Relaxed structures from a DFT study of the Σ37 (610)[001] symmetric tilt grain boundary in rock-salt TiN

They can include metastable forms and reference structures, such as a clean host or a free molecule. Learned potentials proposed many of the starting structures, and made any amorphous part.

One form of the boundary (68 N and 68 Ti atoms), relaxed in r2SCAN:
136
Lattice="4.2322 0 0 2.1161 12.8717 0 0 0 25.7816" pbc="T T T"
Ti 2.116 11.836 0.21
N 4.232 11.827 0.21
N 2.116 9.742 0.591
Ti 4.232 9.749 0.621
Ti 2.116 7.65 0.891
N 4.232 7.662 0.917
N 2.116 5.567 1.175
Ti 4.232 5.574 1.229
Ti 2.116 3.487 1.514
N 4.232 3.464 1.47
Ti 4.232 1.393 1.848
N 2.116 1.377 1.864
N 2.116 12.169 2.287
Ti 4.232 12.151 2.268
Ti 2.116 10.06 2.693
N 4.232 10.106 2.721
N 2.116 8.036 3.06
Ti 4.232 8.037 3.054
Ti 2.116 5.97 3.232
N 4.232 5.927 3.28
N 2.116 3.79 3.53
Ti 4.232 3.712 3.59
Ti 2.116 1.629 3.841
N 4.232 1.703 3.956
Ti 2.116 12.54 4.25
N 4.232 12.551 4.428
Ti 4.232 10.5 4.694
N 2.116 10.499 4.855
Ti 4.232 6.328 5.332
Ti 2.116 8.422 5.266
N 4.232 8.449 5.298
N 2.116 6.293 5.392
N 4.232 4.176 5.492
Ti 2.116 4.309 5.487
N 2.116 4.176 7.397
Ti 4.232 4.309 7.402
N 4.232 6.293 7.496
Ti 2.116 6.328 7.557
N 2.116 8.449 7.591
Ti 4.232 8.422 7.623
N 4.232 10.499 8.033
Ti 2.116 10.5 8.194
N 2.116 12.551 8.461
Ti 4.232 12.54 8.639
N 2.116 1.703 8.933
Ti 4.232 1.629 9.048
Ti 2.116 3.712 9.299
N 4.232 3.79 9.359
N 2.116 5.927 9.609
Ti 4.232 5.97 9.657
Ti 2.116 8.037 9.835
N 4.232 8.036 9.829
N 2.116 10.106 10.168
Ti 4.232 10.06 10.195
Ti 2.116 12.151 10.621
N 4.232 12.169 10.601
Ti 2.116 1.393 11.041
N 4.232 1.377 11.025
N 2.116 3.464 11.419
Ti 4.232 3.487 11.375
Ti 2.116 5.574 11.66
N 4.232 5.567 11.714
N 2.116 7.662 11.972
Ti 4.232 7.65 11.998
Ti 2.116 9.749 12.268
N 4.232 9.742 12.298
N 2.116 11.827 12.679
Ti 4.232 11.836 12.679
N 2.116 1.045 13.101
Ti 4.232 1.035 13.1
Ti 2.116 3.123 13.511
N 4.232 3.129 13.482
N 2.116 5.21 13.808
Ti 4.232 5.221 13.782
Ti 2.116 7.298 14.12
N 4.232 7.304 14.066
N 2.116 9.408 14.361
Ti 4.232 9.385 14.405
Ti 2.116 11.478 14.739
N 4.232 11.495 14.754
Ti 2.116 0.72 15.159
N 4.232 0.703 15.178
N 2.116 2.766 15.612
Ti 4.232 2.811 15.584
Ti 2.116 4.835 15.945
N 4.232 4.836 15.951
Ti 4.232 6.901 16.123
N 2.116 6.945 16.17
N 4.232 9.081 16.421
Ti 2.116 9.16 16.48
Ti 4.232 11.242 16.732
N 2.116 11.169 16.847
Ti 4.232 0.332 17.141
N 2.116 0.321 17.319
Ti 2.116 2.372 17.585
N 4.232 2.372 17.746
N 2.116 4.423 18.189
Ti 4.232 4.45 18.157
Ti 2.116 6.544 18.222
N 4.232 6.579 18.283
Ti 4.232 8.563 18.378
N 2.116 8.695 18.383
Ti 2.116 8.563 20.292
N 4.232 8.695 20.288
Ti 4.232 6.544 20.448
N 2.116 6.579 20.387
Ti 2.116 4.45 20.514
N 4.232 4.423 20.482
N 2.116 2.372 20.924
Ti 4.232 2.372 21.085
N 4.232 0.321 21.351
Ti 2.116 0.332 21.529
N 4.232 11.169 21.824
Ti 2.116 11.242 21.939
N 2.116 9.081 22.249
Ti 4.232 9.16 22.19
Ti 2.116 6.901 22.547
N 4.232 6.945 22.5
N 2.116 4.836 22.719
Ti 4.232 4.835 22.726
Ti 2.116 2.811 23.086
N 4.232 2.766 23.059
N 2.116 0.703 23.492
Ti 4.232 0.72 23.512
N 2.116 11.495 23.916
Ti 4.232 11.478 23.932
Ti 2.116 9.385 24.266
N 4.232 9.408 24.31
N 2.116 7.304 24.605
Ti 4.232 7.298 24.551
Ti 2.116 5.221 24.889
N 4.232 5.21 24.862
N 2.116 3.129 25.188
Ti 4.232 3.123 25.159
Ti 2.116 1.035 25.57
N 4.232 1.045 25.569

One form of the boundary (68 N and 68 Ti atoms), relaxed in r2SCAN:
136
Lattice="4.2322 0 0 2.1161 12.8717 0 0 0 24.7916" pbc="T T T"
N 3.174 7.847 0.166
Ti 5.29 7.824 0.176
N 1.058 5.764 0.637
Ti 3.174 5.763 0.617
Ti 1.058 3.712 1.015
N 3.174 3.707 0.989
N 1.058 1.634 1.204
Ti 3.174 1.61 1.199
Ti 3.174 12.431 1.425
N 5.29 12.39 1.409
N 3.174 10.292 1.74
Ti 5.29 10.343 1.7
Ti 3.174 8.132 2.193
N 5.29 8.2 2.211
N 3.174 6.138 2.825
Ti 1.058 6.112 2.868
N 1.058 4.045 3.212
Ti 3.174 4.08 3.209
Ti 1.058 1.941 3.313
N 3.174 1.933 3.348
Ti 5.29 12.627 3.485
N 3.174 12.693 3.46
Ti 3.174 10.603 3.699
N 5.29 10.657 3.757
Ti 5.29 8.739 4.096
N 3.174 8.704 4.216
N 5.29 6.733 5.02
Ti 3.174 6.911 4.981
Ti 1.058 4.084 5.357
Ti 1.058 0.016 5.466
N 1.058 2.048 5.465
Ti 3.174 2.041 5.52
N 3.174 4.186 5.455
N 5.29 12.854 5.453
N 3.174 8.002 6.764
Ti 5.29 8.046 6.79
N 5.29 10.077 6.958
Ti 3.174 10.071 7.062
Ti 5.29 12.087 7.266
N 3.174 12.271 7.352
Ti 1.058 1.749 7.637
N 3.174 1.672 7.598
N 1.058 3.77 7.851
Ti 3.174 3.802 7.971
Ti 1.058 5.654 8.543
N 3.174 5.719 8.455
Ti 3.174 7.664 8.783
N 5.29 7.753 8.788
N 3.174 9.841 9.08
Ti 5.29 9.823 9.124
N 5.29 11.947 9.383
Ti 3.174 11.986 9.369
Ti 3.174 1.207 9.628
N 1.058 1.2 9.668
Ti 1.058 3.255 10.046
N 3.174 3.302 10.018
N 1.058 5.372 10.509
Ti 3.174 5.379 10.54
N 3.174 7.44 10.913
Ti 5.29 7.484 10.869
Ti 3.174 9.522 11.19
N 5.29 9.515 11.261
N 3.174 11.6 11.48
Ti 5.29 11.578 11.483
N 3.174 0.836 11.737
Ti 1.058 0.818 11.761
N 1.058 2.939 12.082
Ti 3.174 2.94 12.11
Ti 1.058 5.048 12.571
N 3.174 5.025 12.562
Ti 3.174 7.109 13.013
N 5.29 7.108 13.033
N 3.174 9.164 13.385
Ti 5.29 9.16 13.411
N 5.29 11.238 13.6
Ti 3.174 11.262 13.595
Ti 3.174 0.44 13.821
N 1.058 0.481 13.805
Ti 1.058 2.529 14.095
N 3.174 2.58 14.136
N 1.058 4.672 14.606
Ti 3.174 4.74 14.589
N 3.174 6.734 15.22
Ti 5.29 6.76 15.264
Ti 3.174 8.792 15.605
N 5.29 8.827 15.607
N 3.174 10.939 15.744
Ti 5.29 10.931 15.709
Ti 1.058 0.244 15.881
N 3.174 0.178 15.856
Ti 3.174 2.269 16.095
N 1.058 2.214 16.153
Ti 1.058 4.133 16.492
N 3.174 4.167 16.612
Ti 3.174 5.96 17.377
N 1.058 6.139 17.416
N 1.058 0.017 17.848
Ti 5.29 8.788 17.753
N 3.174 8.686 17.851
Ti 3.174 10.831 17.916
N 5.29 10.824 17.861
Ti 5.29 12.855 17.861
Ti 1.058 4.825 19.186
N 3.174 4.87 19.16
N 1.058 2.795 19.354
Ti 3.174 2.801 19.458
N 3.174 0.601 19.748
Ti 1.058 0.785 19.662
Ti 5.29 11.123 20.032
N 3.174 11.2 19.994
N 5.29 9.102 20.246
Ti 3.174 9.07 20.367
N 3.174 7.153 20.851
Ti 5.29 7.217 20.939
N 1.058 5.119 21.184
Ti 3.174 5.208 21.179
Ti 1.058 3.049 21.52
N 3.174 3.03 21.476
N 1.058 0.925 21.779
Ti 3.174 0.886 21.765
Ti 3.174 11.665 22.024
N 5.29 11.671 22.064
N 3.174 9.569 22.414
Ti 5.29 9.617 22.442
Ti 3.174 7.493 22.936
N 5.29 7.5 22.905
Ti 1.058 5.388 23.264
N 3.174 5.432 23.309
Ti 3.174 3.349 23.586
N 1.058 3.356 23.657
Ti 1.058 1.293 23.879
N 3.174 1.271 23.875
N 3.174 12.035 24.133
Ti 5.29 12.054 24.157
Ti 3.174 9.932 24.506
N 5.29 9.933 24.477

One form of the boundary (68 N and 68 Ti atoms), relaxed in r2SCAN:
136
Lattice="4.2322 0 0 2.1161 12.8717 0 0 0 25.3348" pbc="T T T"
Ti 2.116 6.567 0.212
N 4.232 6.569 0.21
N 2.116 4.485 0.577
Ti 4.232 4.494 0.615
Ti 2.116 2.404 0.943
N 4.232 2.41 0.924
N 2.116 0.313 1.19
Ti 4.232 0.318 1.195
N 2.116 11.076 1.47
Ti 4.232 11.096 1.51
Ti 2.116 8.986 1.834
N 4.232 8.993 1.86
N 2.116 6.913 2.3
Ti 4.232 6.897 2.275
Ti 2.116 4.83 2.7
N 4.232 4.849 2.715
Ti 4.232 2.772 3.027
N 2.116 2.777 3.072
Ti 2.116 0.695 3.263
N 4.232 0.682 3.292
N 4.232 11.403 3.509
Ti 2.116 11.316 3.562
N 2.116 9.318 3.897
Ti 4.232 9.269 3.885
Ti 2.116 7.299 4.281
N 4.232 7.308 4.475
Ti 4.232 5.214 4.695
N 2.116 5.221 4.851
Ti 2.116 3.099 5.137
N 4.232 3.14 5.271
N 2.116 1.001 5.429
Ti 4.232 1.029 5.443
Ti 4.232 11.849 5.428
N 2.116 11.852 5.447
N 2.116 9.422 7.052
Ti 4.232 9.477 7.093
Ti 2.116 11.427 7.357
N 4.232 11.464 7.395
Ti 2.116 0.82 7.59
N 4.232 0.807 7.566
N 2.116 2.917 7.775
Ti 4.232 2.941 7.914
N 4.232 4.963 8.221
Ti 2.116 4.938 8.398
N 2.116 6.947 8.701
Ti 4.232 6.897 8.813
Ti 2.116 8.932 8.998
N 4.232 9.041 9.042
N 2.116 11.151 9.426
Ti 4.232 11.161 9.418
N 2.116 0.399 9.679
Ti 4.232 0.442 9.676
Ti 2.116 2.48 9.969
N 4.232 2.504 9.95
Ti 4.232 4.527 10.398
N 2.116 4.568 10.364
N 4.232 6.636 10.793
Ti 2.116 6.656 10.813
Ti 4.232 8.747 11.115
N 2.116 8.722 11.165
Ti 2.116 10.809 11.469
N 4.232 10.816 11.513
Ti 2.116 0.029 11.772
N 4.232 0.038 11.768
N 2.116 2.129 12.074
Ti 4.232 2.13 12.065
Ti 2.116 4.226 12.434
N 4.232 4.22 12.446
N 2.116 6.302 12.878
Ti 4.232 6.305 12.88
N 4.232 8.386 13.244
Ti 2.116 8.378 13.283
N 2.116 10.462 13.591
Ti 4.232 10.467 13.611
Ti 2.116 12.553 13.863
N 4.232 12.559 13.857
N 4.232 1.795 14.137
Ti 2.116 1.776 14.178
N 2.116 3.879 14.528
Ti 4.232 3.885 14.501
Ti 2.116 5.975 14.943
N 4.232 5.959 14.967
N 2.116 8.022 15.382
Ti 4.232 8.041 15.367
Ti 2.116 10.1 15.694
N 4.232 10.095 15.739
Ti 4.232 12.177 15.93
N 2.116 12.19 15.96
N 2.116 1.468 16.176
Ti 4.232 1.556 16.229
Ti 2.116 3.602 16.553
N 4.232 3.553 16.564
Ti 4.232 5.573 16.949
N 2.116 5.563 17.143
Ti 2.116 7.658 17.363
N 4.232 7.651 17.518
Ti 4.232 9.773 17.805
N 2.116 9.732 17.939
Ti 2.116 1.023 18.096
N 4.232 1.02 18.114
Ti 2.116 11.843 18.111
N 4.232 11.871 18.096
N 4.232 3.449 19.719
Ti 2.116 3.395 19.761
Ti 4.232 1.445 20.025
N 2.116 1.408 20.062
N 2.116 12.065 20.233
Ti 4.232 12.052 20.258
N 4.232 9.954 20.443
Ti 2.116 9.931 20.581
N 2.116 7.909 20.888
Ti 4.232 7.933 21.065
N 4.232 5.925 21.369
Ti 2.116 5.975 21.48
N 2.116 3.831 21.709
Ti 4.232 3.94 21.665
Ti 2.116 1.711 22.086
N 4.232 1.721 22.094
Ti 2.116 12.43 22.344
N 4.232 12.473 22.346
N 2.116 10.368 22.618
Ti 4.232 10.392 22.637
N 4.232 8.304 23.031
Ti 2.116 8.345 23.065
N 2.116 6.236 23.46
Ti 4.232 6.216 23.48
Ti 2.116 4.125 23.783
N 4.232 4.149 23.832
Ti 4.232 2.062 24.136
N 2.116 2.056 24.18
N 2.116 12.834 24.435
Ti 4.232 12.843 24.439
Ti 2.116 10.741 24.732
N 4.232 10.743 24.742
Ti 4.232 8.645 25.101
N 2.116 8.651 25.113

The cleaved cell (68 N and 68 Ti atoms), relaxed in r2SCAN:
136
Lattice="4.2322 0 0 2.1161 12.8717 0 0 0 38.7816" pbc="T T F"
N 2.116 4.377 7.064
Ti 4.233 4.462 7.225
N 4.233 6.365 7.44
Ti 2.116 6.347 7.633
N 2.116 8.419 7.786
Ti 4.233 8.371 7.964
N 4.233 10.454 8.114
Ti 2.116 10.426 8.283
N 2.116 12.499 8.443
Ti 4.233 12.492 8.624
N 2.116 1.673 8.783
Ti 4.233 1.615 8.939
Ti 2.116 3.664 9.036
N 4.233 3.816 9.098
N 2.116 5.922 9.548
Ti 4.233 5.926 9.596
N 4.233 8.012 9.914
Ti 2.116 8.042 9.957
N 2.116 10.104 10.245
Ti 4.233 10.093 10.268
Ti 2.116 12.16 10.606
N 4.233 12.178 10.596
Ti 2.116 1.4 10.943
N 4.233 1.387 10.924
Ti 4.233 3.5 11.188
N 2.116 3.471 11.25
Ti 2.116 5.554 11.598
N 4.233 5.551 11.67
N 2.116 7.643 12.02
Ti 4.233 7.64 11.969
Ti 2.116 9.745 12.313
N 4.233 9.735 12.345
N 2.116 11.832 12.665
Ti 4.233 11.845 12.666
N 2.116 1.054 13.015
Ti 4.233 1.056 13.018
N 4.233 3.141 13.346
Ti 2.116 3.118 13.4
N 2.116 5.21 13.72
Ti 4.233 5.198 13.769
Ti 2.116 7.297 14.109
N 4.233 7.296 14.06
N 2.116 9.404 14.398
Ti 4.233 9.384 14.435
Ti 2.116 11.486 14.73
N 4.233 11.495 14.744
Ti 2.116 0.72 15.083
N 4.233 0.703 15.098
N 2.116 2.772 15.485
Ti 4.233 2.784 15.472
Ti 2.116 4.844 15.825
N 4.233 4.844 15.865
Ti 4.233 6.929 16.135
N 2.116 6.937 16.176
N 4.233 9.077 16.464
Ti 2.116 9.165 16.519
Ti 4.233 11.247 16.724
N 2.116 11.184 16.851
Ti 4.233 0.359 17.071
N 2.116 0.35 17.247
Ti 2.116 2.412 17.458
N 4.233 2.389 17.624
Ti 4.233 4.464 17.876
N 2.116 4.422 18.04
Ti 2.116 6.493 18.218
N 4.233 6.542 18.315
Ti 4.233 8.527 18.425
N 2.116 8.656 18.432
N 4.233 8.656 20.349
Ti 2.116 8.527 20.357
N 2.116 6.542 20.466
Ti 4.233 6.493 20.564
N 4.233 4.422 20.742
Ti 2.116 4.464 20.906
N 2.116 2.389 21.158
Ti 4.233 2.412 21.323
N 4.233 0.35 21.534
Ti 2.116 0.359 21.71
N 4.233 11.184 21.931
Ti 2.116 11.247 22.058
N 2.116 9.077 22.318
Ti 4.233 9.165 22.263
Ti 2.116 6.929 22.646
N 4.233 6.937 22.605
N 2.116 4.844 22.917
Ti 4.233 4.844 22.956
Ti 2.116 2.784 23.309
N 4.233 2.772 23.296
N 2.116 0.703 23.684
Ti 4.233 0.72 23.699
N 2.116 11.495 24.037
Ti 4.233 11.486 24.052
Ti 2.116 9.384 24.346
N 4.233 9.404 24.383
N 2.116 7.296 24.721
Ti 4.233 7.297 24.673
Ti 2.116 5.198 25.012
N 4.233 5.21 25.062
N 2.116 3.141 25.436
Ti 4.233 3.118 25.381
Ti 2.116 1.056 25.763
N 4.233 1.054 25.767
Ti 2.116 11.845 26.115
N 4.233 11.832 26.116
N 2.116 9.735 26.437
Ti 4.233 9.745 26.469
Ti 2.116 7.64 26.812
N 4.233 7.643 26.761
N 2.116 5.551 27.112
Ti 4.233 5.554 27.184
N 4.233 3.471 27.531
Ti 2.116 3.5 27.594
Ti 4.233 1.4 27.839
N 2.116 1.387 27.858
N 2.116 12.178 28.185
Ti 4.233 12.16 28.176
Ti 2.116 10.093 28.513
N 4.233 10.104 28.537
Ti 4.233 8.042 28.824
N 2.116 8.012 28.868
Ti 2.116 5.926 29.186
N 4.233 5.922 29.234
Ti 4.233 3.664 29.746
N 2.116 3.816 29.683
Ti 2.116 1.615 29.843
N 4.233 1.673 29.999
Ti 2.116 12.492 30.157
N 4.233 12.499 30.338
Ti 4.233 10.426 30.499
N 2.116 10.454 30.668
Ti 2.116 8.371 30.817
N 4.233 8.419 30.995
Ti 4.233 6.347 31.149
N 2.116 6.365 31.341
Ti 2.116 4.462 31.556
N 4.233 4.377 31.717

The cleaved cell (68 N and 68 Ti atoms), relaxed in r2SCAN under constraints:
136
Lattice="4.2322 0 0 2.1161 12.8717 0 0 0 38.7816" pbc="T T F"
N 2.116 4.359 7.176
Ti 4.232 4.443 7.34
N 4.232 6.348 7.544
Ti 2.116 6.335 7.728
N 2.116 8.413 7.856
Ti 4.232 8.367 8.038
N 4.232 10.459 8.183
Ti 2.116 10.429 8.351
N 2.116 12.51 8.536
Ti 4.232 12.501 8.715
N 2.116 1.677 8.909
Ti 4.232 1.622 9.059
Ti 2.116 3.669 9.15
N 4.232 3.807 9.227
N 2.116 5.914 9.647
Ti 4.232 5.913 9.705
Ti 2.116 8.038 10.022
N 4.232 8.009 9.987
N 2.116 10.108 10.305
Ti 4.232 10.096 10.335
Ti 2.116 12.165 10.696
N 4.232 12.183 10.683
N 4.232 1.385 11.049
Ti 2.116 1.406 11.069
Ti 4.232 3.488 11.32
N 2.116 3.466 11.391
Ti 2.116 5.539 11.704
N 4.232 5.545 11.768
Ti 4.232 7.638 12.044
N 2.116 7.639 12.087
Ti 2.116 9.75 12.364
N 4.232 9.74 12.396
N 2.116 11.832 12.744
Ti 4.232 11.85 12.749
N 2.116 1.045 13.157
Ti 4.232 1.035 13.156
N 4.232 3.129 13.538
Ti 2.116 3.123 13.567
Ti 4.232 5.221 13.837
N 2.116 5.21 13.864
N 4.232 7.304 14.121
Ti 2.116 7.298 14.175
N 2.116 9.408 14.416
Ti 4.232 9.385 14.46
Ti 2.116 11.478 14.794
N 4.232 11.495 14.81
Ti 2.116 0.72 15.214
N 4.232 0.703 15.234
Ti 4.232 2.811 15.64
N 2.116 2.766 15.667
Ti 2.116 4.835 16
N 4.232 4.836 16.007
N 2.116 6.945 16.226
Ti 4.232 6.901 16.179
N 4.232 9.081 16.477
Ti 2.116 9.16 16.536
Ti 4.232 11.242 16.787
N 2.116 11.169 16.902
Ti 4.232 0.332 17.197
N 2.116 0.321 17.375
Ti 2.116 2.372 17.641
N 4.232 2.372 17.802
N 2.116 4.423 18.244
Ti 4.232 4.45 18.212
Ti 2.116 6.544 18.278
N 4.232 6.579 18.339
Ti 4.232 8.563 18.434
N 2.116 8.695 18.438
Ti 2.116 8.563 20.348
N 4.232 8.695 20.343
N 2.116 6.579 20.443
N 4.232 4.423 20.537
Ti 4.232 6.544 20.504
Ti 2.116 4.45 20.569
N 2.116 2.372 20.98
Ti 4.232 2.372 21.141
N 4.232 0.321 21.407
Ti 2.116 0.332 21.585
N 4.232 11.169 21.879
Ti 2.116 11.242 21.995
Ti 4.232 9.16 22.246
N 2.116 9.081 22.305
Ti 2.116 6.901 22.603
N 4.232 6.945 22.556
N 2.116 4.836 22.775
Ti 4.232 4.835 22.781
Ti 2.116 2.811 23.142
N 4.232 2.766 23.114
N 2.116 0.703 23.548
Ti 4.232 0.72 23.567
N 2.116 11.495 23.972
Ti 4.232 11.478 23.987
Ti 2.116 9.385 24.321
N 4.232 9.408 24.365
Ti 4.232 7.298 24.606
N 2.116 7.304 24.66
Ti 2.116 5.221 24.944
N 4.232 5.21 24.918
N 2.116 3.129 25.244
Ti 4.232 3.123 25.215
Ti 2.116 1.035 25.626
N 4.232 1.045 25.625
N 4.232 11.832 26.038
Ti 2.116 11.85 26.033
N 2.116 9.74 26.385
Ti 4.232 9.75 26.417
Ti 2.116 7.638 26.737
N 4.232 7.639 26.695
N 2.116 5.545 27.013
Ti 4.232 5.539 27.078
N 4.232 3.466 27.391
Ti 2.116 3.488 27.461
N 2.116 1.385 27.733
Ti 4.232 1.406 27.713
N 2.116 12.183 28.099
Ti 4.232 12.165 28.085
Ti 2.116 10.096 28.446
N 4.232 10.108 28.477
N 2.116 8.009 28.794
Ti 4.232 8.038 28.76
Ti 2.116 5.913 29.077
N 4.232 5.914 29.135
Ti 4.232 3.669 29.632
N 2.116 3.807 29.555
Ti 2.116 1.622 29.723
N 4.232 1.677 29.873
Ti 2.116 12.501 30.066
N 4.232 12.51 30.246
Ti 4.232 10.429 30.43
N 2.116 10.459 30.598
Ti 2.116 8.367 30.744
N 4.232 8.413 30.925
Ti 4.232 6.335 31.054
N 2.116 6.348 31.238
Ti 2.116 4.443 31.442
N 4.232 4.359 31.606
